Relaxed structures: P213 FeSi(100) on I4/mmm BaO2(001)

4 cells of FeSi(100) on 5 of BaO2(001), with [001] along [120]; the film is strained by −3.7% and −3.7% in the plane and +3.3% along its normal. The learned potential PET-MAD placed the film on the substrate, for up to three pairs of terminations. DFT then relaxed up to 6 Å on each side of the interface, with the rest of the substrate held and the rest of the film rigid, and the same atoms of each slab alone.

The interface (30 Ba, 88 Fe, 60 O and 88 Si atoms), relaxed in r2SCAN+rVV10:
266
Lattice="3.7904 7.5807 0 -7.5807 3.7904 0 0 0 60.48" pbc="T T F"
O -3.794 3.781 7.911
O -0.004 3.781 7.911
O -3.794 7.572 7.911
O -0.004 7.572 7.911
O 3.787 7.572 7.911
Ba -1.901 1.881 8.67
Ba -5.691 5.672 8.67
Ba -1.901 5.672 8.67
Ba 1.89 5.672 8.67
Ba -1.901 9.462 8.67
O -3.797 3.783 9.405
O -0.006 3.783 9.405
O -3.797 7.573 9.405
O -0.006 7.573 9.405
O 3.784 7.573 9.405
O -1.898 1.896 11.308
O -5.688 5.687 11.308
O -1.898 5.687 11.308
O 1.892 5.687 11.308
O -1.898 9.477 11.308
Ba -3.794 3.784 12.05
Ba -0.003 3.784 12.05
Ba -3.794 7.574 12.05
Ba -0.003 7.574 12.05
Ba 3.787 7.574 12.05
O -1.895 1.895 12.787
O -5.686 5.686 12.787
O -1.895 5.686 12.787
O 1.895 5.686 12.787
O -1.895 9.476 12.787
O 0 0 14.704
O -3.79 3.79 14.704
O 0 3.79 14.704
O -3.79 7.581 14.704
O 0 7.581 14.704
Ba -1.895 1.895 15.448
Ba -5.686 5.686 15.448
Ba -1.895 5.686 15.448
Ba 1.895 5.686 15.448
Ba -1.895 9.476 15.448
O 0 0 16.193
O -3.79 3.79 16.193
O 0 3.79 16.193
O -3.79 7.581 16.193
O 0 7.581 16.193
O -1.895 1.895 18.11
O -5.686 5.686 18.11
O -1.895 5.686 18.11
O 1.895 5.686 18.11
O -1.895 9.476 18.11
Ba 0 0 18.855
Ba -3.79 3.79 18.855
Ba 0 3.79 18.855
Ba -3.79 7.581 18.855
Ba 0 7.581 18.855
O -1.895 1.895 19.6
O -5.686 5.686 19.6
O -1.895 5.686 19.6
O 1.895 5.686 19.6
O -1.895 9.476 19.6
O 0 0 21.516
O -3.79 3.79 21.516
O 0 3.79 21.516
O -3.79 7.581 21.516
O 0 7.581 21.516
Ba -1.893 9.456 22.111
Ba -1.884 1.892 22.326
Ba -5.663 5.675 22.338
Ba -1.904 5.669 22.335
Ba 1.905 5.678 22.332
O -3.85 3.704 22.991
O 0.022 3.786 22.975
O -3.739 7.631 22.996
O -0.036 7.611 22.986
O -3.738 11.313 22.985
O -1.888 1.922 24.998
O -5.636 5.594 25.019
O -1.878 5.646 24.969
O 1.968 5.654 25.087
Ba 0.004 3.784 25.445
Ba -0.056 0.127 25.506
Ba 0.112 7.415 25.506
Ba -3.649 3.821 25.569
Ba -3.919 7.436 25.607
O -1.884 9.335 25.906
O -1.707 8.633 27.144
O -6.473 3.282 27.831
O 1.285 3.548 27.804
O -2.618 5.434 27.769
O 1.167 8.535 27.857
Fe -1.964 9.342 28.762
Si -1.425 5.365 28.997
Fe 0.009 3.664 29.097
Fe -3.8 5.549 29.088
Si -5.223 7.26 29.103
Fe 1.896 7.423 29.105
Si 0.327 9.167 29.15
Si -3.458 11.11 29.236
Si -2.749 7.455 29.919
Si -0.829 1.765 30.01
Si -4.641 3.628 29.959
Si 1.046 5.531 29.958
Fe -2.411 3.463 30.136
Fe -0.581 7.237 30.104
Fe -4.32 9.137 30.108
Fe -6.179 5.39 30.196
Fe -0.672 4.968 31.322
Fe -4.439 6.869 31.343
Fe 1.235 8.753 31.313
Fe -2.523 10.64 31.312
Si 0.789 3.304 31.421
Si -3.001 5.189 31.394
Si 2.692 7.061 31.431
Si -1.101 8.947 31.438
Si 0.2 6.837 32.229
Si -3.58 8.735 32.231
Si -1.698 3.047 32.256
Fe -3.903 3.188 32.349
Si -5.483 4.934 32.275
Fe -0.123 1.295 32.356
Fe 1.785 5.086 32.357
Fe -2.011 6.977 32.36
Fe -0.016 3.611 33.593
Fe -3.803 5.503 33.596
Fe 1.872 7.399 33.586
Fe -1.915 9.297 33.592
Si -1.46 5.292 33.687
Si -5.245 7.187 33.686
Si 0.433 9.082 33.685
Si -3.358 10.977 33.688
Si -0.869 1.735 34.491
Si -4.659 3.63 34.491
Si 1.026 5.525 34.491
Si -2.764 7.42 34.491
Fe -2.444 3.492 34.604
Fe -6.235 5.387 34.604
Fe -0.549 7.282 34.604
Fe -4.339 9.178 34.604
Fe -0.65 4.962 35.848
Fe -4.441 6.857 35.848
Fe 1.245 8.752 35.848
Fe -2.546 10.648 35.848
Si 0.789 3.274 35.963
Si -3.002 5.169 35.963
Si 2.684 7.064 35.963
Si -1.106 8.959 35.963
Si -1.694 3.045 36.762
Si -5.484 4.94 36.762
Si 0.201 6.835 36.762
Si -3.589 8.731 36.762
Fe -0.119 1.289 36.877
Fe -3.909 3.184 36.877
Fe 1.776 5.079 36.877
Fe -2.014 6.974 36.877
Fe -0.018 3.608 38.12
Fe -3.808 5.503 38.12
Fe 1.877 7.398 38.12
Fe -1.913 9.293 38.12
Si -1.455 5.297 38.235
Si -5.246 7.192 38.235
Si 0.44 9.087 38.235
Si -3.35 10.982 38.235
Si -0.869 1.735 39.037
Si -4.659 3.63 39.037
Si 1.026 5.525 39.037
Si -2.764 7.42 39.037
Fe -2.444 3.492 39.15
Fe -6.235 5.387 39.15
Fe -0.549 7.282 39.15
Fe -4.339 9.178 39.15
Fe -0.65 4.962 40.393
Fe -4.441 6.857 40.393
Fe 1.245 8.752 40.393
Fe -2.546 10.648 40.393
Si 0.789 3.274 40.509
Si -3.002 5.169 40.509
Si 2.684 7.064 40.509
Si -1.106 8.959 40.509
Si -1.694 3.045 41.308
Si -5.484 4.94 41.308
Si 0.201 6.835 41.308
Si -3.589 8.731 41.308
Fe -0.119 1.289 41.423
Fe -3.909 3.184 41.423
Fe 1.776 5.079 41.423
Fe -2.014 6.974 41.423
Fe -0.018 3.608 42.666
Fe -3.808 5.503 42.666
Fe 1.877 7.398 42.666
Fe -1.913 9.293 42.666
Si -1.455 5.297 42.781
Si -5.246 7.192 42.781
Si 0.44 9.087 42.781
Si -3.35 10.982 42.781
Si -0.869 1.735 43.583
Si -4.659 3.63 43.583
Si 1.026 5.525 43.583
Si -2.764 7.42 43.583
Fe -2.444 3.492 43.695
Fe -6.235 5.387 43.695
Fe -0.549 7.282 43.695
Fe -4.339 9.178 43.695
Fe -0.65 4.962 44.939
Fe -4.441 6.857 44.939
Fe 1.245 8.752 44.939
Fe -2.546 10.648 44.939
Si 0.789 3.274 45.054
Si -3.002 5.169 45.054
Si 2.684 7.064 45.054
Si -1.106 8.959 45.054
Si -1.694 3.045 45.853
Si -5.484 4.94 45.853
Si 0.201 6.835 45.853
Si -3.589 8.731 45.853
Fe -0.119 1.289 45.969
Fe -3.909 3.184 45.969
Fe 1.776 5.079 45.969
Fe -2.014 6.974 45.969
Fe -0.018 3.608 47.212
Fe -3.808 5.503 47.212
Fe 1.877 7.398 47.212
Fe -1.913 9.293 47.212
Si -1.455 5.297 47.327
Si -5.246 7.192 47.327
Si 0.44 9.087 47.327
Si -3.35 10.982 47.327
Si -0.872 1.736 48.12
Si -4.662 3.631 48.12
Si 1.023 5.526 48.12
Si -2.767 7.421 48.12
Fe -2.443 3.488 48.232
Fe -6.233 5.384 48.232
Fe -0.547 7.279 48.232
Fe -4.338 9.174 48.232
Fe -0.661 4.969 49.467
Fe -4.451 6.864 49.467
Fe 1.234 8.76 49.467
Fe -2.556 10.655 49.467
Si 0.781 3.28 49.56
Si -3.01 5.175 49.56
Si 2.676 7.07 49.56
Si -1.114 8.965 49.56
Si -1.707 3.056 50.413
Si -5.498 4.951 50.413
Si 0.188 6.846 50.413
Si -3.602 8.741 50.413
Fe -0.14 1.297 50.462
Fe -3.93 3.192 50.462
Fe 1.756 5.087 50.462
Fe -2.035 6.982 50.462
Fe 0.029 3.618 51.692
Fe -3.761 5.513 51.692
Fe 1.924 7.408 51.692
Fe -1.866 9.303 51.692
Si -1.436 5.317 51.929
Si -5.226 7.212 51.929
Si 0.46 9.107 51.929
Si -3.331 11.002 51.929
Fe -2.478 3.473 52.612
Fe -6.268 5.368 52.612
Fe -0.583 7.263 52.612
Fe -4.373 9.158 52.612
Si -0.948 1.762 52.661
Si -4.739 3.657 52.661
Si 0.947 5.552 52.661
Si -2.844 7.447 52.661

The strained slab of P213 FeSi(100) alone (88 Fe and 88 Si atoms), relaxed in r2SCAN+rVV10:
176
Lattice="3.7904 7.5807 0 -7.5807 3.7904 0 0 0 38.4" pbc="T T F"
Si -1.396 5.139 7.436
Si -5.186 7.034 7.436
Si 0.499 8.93 7.436
Si -3.291 10.825 7.436
Fe 0.099 3.435 7.495
Fe -3.691 5.331 7.495
Fe 1.995 7.226 7.495
Fe -1.796 9.121 7.495
Si -0.783 1.509 8.179
Si -4.573 3.404 8.179
Si 1.113 5.3 8.179
Si -2.678 7.195 8.179
Fe -2.338 3.276 8.41
Fe -6.128 5.171 8.41
Fe -0.443 7.066 8.41
Fe -4.233 8.962 8.41
Fe -0.561 4.806 9.644
Fe -4.351 6.701 9.644
Fe 1.335 8.596 9.644
Fe -2.456 10.491 9.644
Si 0.882 3.103 9.695
Si -2.908 4.998 9.695
Si 2.777 6.893 9.695
Si -1.013 8.788 9.695
Si -1.601 2.885 10.537
Si -5.392 4.78 10.537
Si 0.294 6.676 10.537
Si -3.497 8.571 10.537
Fe -0.028 1.118 10.648
Fe -3.818 3.013 10.648
Fe 1.867 4.908 10.648
Fe -1.923 6.803 10.648
Fe 0.075 3.431 11.884
Fe -3.715 5.327 11.884
Fe 1.97 7.222 11.884
Fe -1.82 9.117 11.884
Si -1.369 5.117 11.975
Si -5.159 7.012 11.975
Si 0.526 8.907 11.975
Si -3.264 10.803 11.975
Si -0.778 1.557 12.784
Si -4.568 3.452 12.784
Si 1.117 5.348 12.784
Si -2.673 7.243 12.784
Fe -2.353 3.315 12.897
Fe -6.143 5.21 12.897
Fe -0.458 7.105 12.897
Fe -4.248 9 12.897
Fe -0.559 4.785 14.14
Fe -4.349 6.68 14.14
Fe 1.336 8.575 14.14
Fe -2.454 10.47 14.14
Si 0.88 3.096 14.256
Si -2.91 4.991 14.256
Si 2.775 6.887 14.256
Si -1.015 8.782 14.256
Si -1.603 2.868 15.055
Si -5.393 4.763 15.055
Si 0.292 6.658 15.055
Si -3.498 8.553 15.055
Fe -0.028 1.111 15.17
Fe -3.818 3.006 15.17
Fe 1.868 4.902 15.17
Fe -1.923 6.797 15.17
Fe 0.073 3.43 16.413
Fe -3.717 5.325 16.413
Fe 1.969 7.22 16.413
Fe -1.822 9.116 16.413
Si -1.364 5.119 16.528
Si -5.154 7.014 16.528
Si 0.531 8.91 16.528
Si -3.259 10.805 16.528
Si -0.778 1.557 17.33
Si -4.568 3.452 17.33
Si 1.117 5.348 17.33
Si -2.673 7.243 17.33
Fe -2.353 3.315 17.442
Fe -6.143 5.21 17.442
Fe -0.458 7.105 17.442
Fe -4.248 9 17.442
Fe -0.559 4.785 18.686
Fe -4.349 6.68 18.686
Fe 1.336 8.575 18.686
Fe -2.454 10.47 18.686
Si 0.88 3.096 18.802
Si -2.91 4.991 18.802
Si 2.775 6.887 18.802
Si -1.015 8.782 18.802
Si -1.603 2.868 19.6
Si -5.393 4.763 19.6
Si 0.292 6.658 19.6
Si -3.498 8.553 19.6
Fe -0.028 1.111 19.716
Fe -3.818 3.006 19.716
Fe 1.868 4.902 19.716
Fe -1.923 6.797 19.716
Fe 0.073 3.43 20.959
Fe -3.717 5.325 20.959
Fe 1.969 7.22 20.959
Fe -1.822 9.116 20.959
Si -1.364 5.119 21.074
Si -5.154 7.014 21.074
Si 0.531 8.91 21.074
Si -3.259 10.805 21.074
Si -0.778 1.557 21.875
Si -4.568 3.452 21.875
Si 1.117 5.348 21.875
Si -2.673 7.243 21.875
Fe -2.353 3.315 21.988
Fe -6.143 5.21 21.988
Fe -0.458 7.105 21.988
Fe -4.248 9 21.988
Fe -0.559 4.785 23.232
Fe -4.349 6.68 23.232
Fe 1.336 8.575 23.232
Fe -2.454 10.47 23.232
Si 0.88 3.096 23.347
Si -2.91 4.991 23.347
Si 2.775 6.887 23.347
Si -1.015 8.782 23.347
Si -1.603 2.868 24.146
Si -5.393 4.763 24.146
Si 0.292 6.658 24.146
Si -3.498 8.553 24.146
Fe -0.028 1.111 24.262
Fe -3.818 3.006 24.262
Fe 1.868 4.902 24.262
Fe -1.923 6.797 24.262
Fe 0.073 3.43 25.505
Fe -3.717 5.325 25.505
Fe 1.969 7.22 25.505
Fe -1.822 9.116 25.505
Si -1.364 5.119 25.619
Si -5.154 7.014 25.619
Si 0.531 8.91 25.619
Si -3.259 10.805 25.619
Si -0.781 1.558 26.413
Si -4.571 3.454 26.413
Si 1.114 5.349 26.413
Si -2.676 7.244 26.413
Fe -2.352 3.311 26.525
Fe -6.142 5.206 26.525
Fe -0.456 7.101 26.525
Fe -4.247 8.996 26.525
Fe -0.57 4.792 27.76
Fe -4.36 6.687 27.76
Fe 1.325 8.582 27.76
Fe -2.465 10.477 27.76
Si 0.872 3.102 27.853
Si -2.918 4.997 27.853
Si 2.767 6.893 27.853
Si -1.023 8.788 27.853
Si -1.616 2.878 28.706
Si -5.406 4.773 28.706
Si 0.279 6.668 28.706
Si -3.511 8.564 28.706
Fe -0.048 1.119 28.755
Fe -3.839 3.014 28.755
Fe 1.847 4.91 28.755
Fe -1.944 6.805 28.755
Fe 0.12 3.44 29.985
Fe -3.67 5.336 29.985
Fe 2.016 7.231 29.985
Fe -1.775 9.126 29.985
Si -1.345 5.139 30.221
Si -5.135 7.035 30.221
Si 0.551 8.93 30.221
Si -3.24 10.825 30.221
Fe -2.387 3.295 30.905
Fe -6.177 5.191 30.905
Fe -0.492 7.086 30.905
Fe -4.282 8.981 30.905
Si -0.857 1.585 30.953
Si -4.647 3.48 30.953
Si 1.038 5.375 30.953
Si -2.752 7.27 30.953
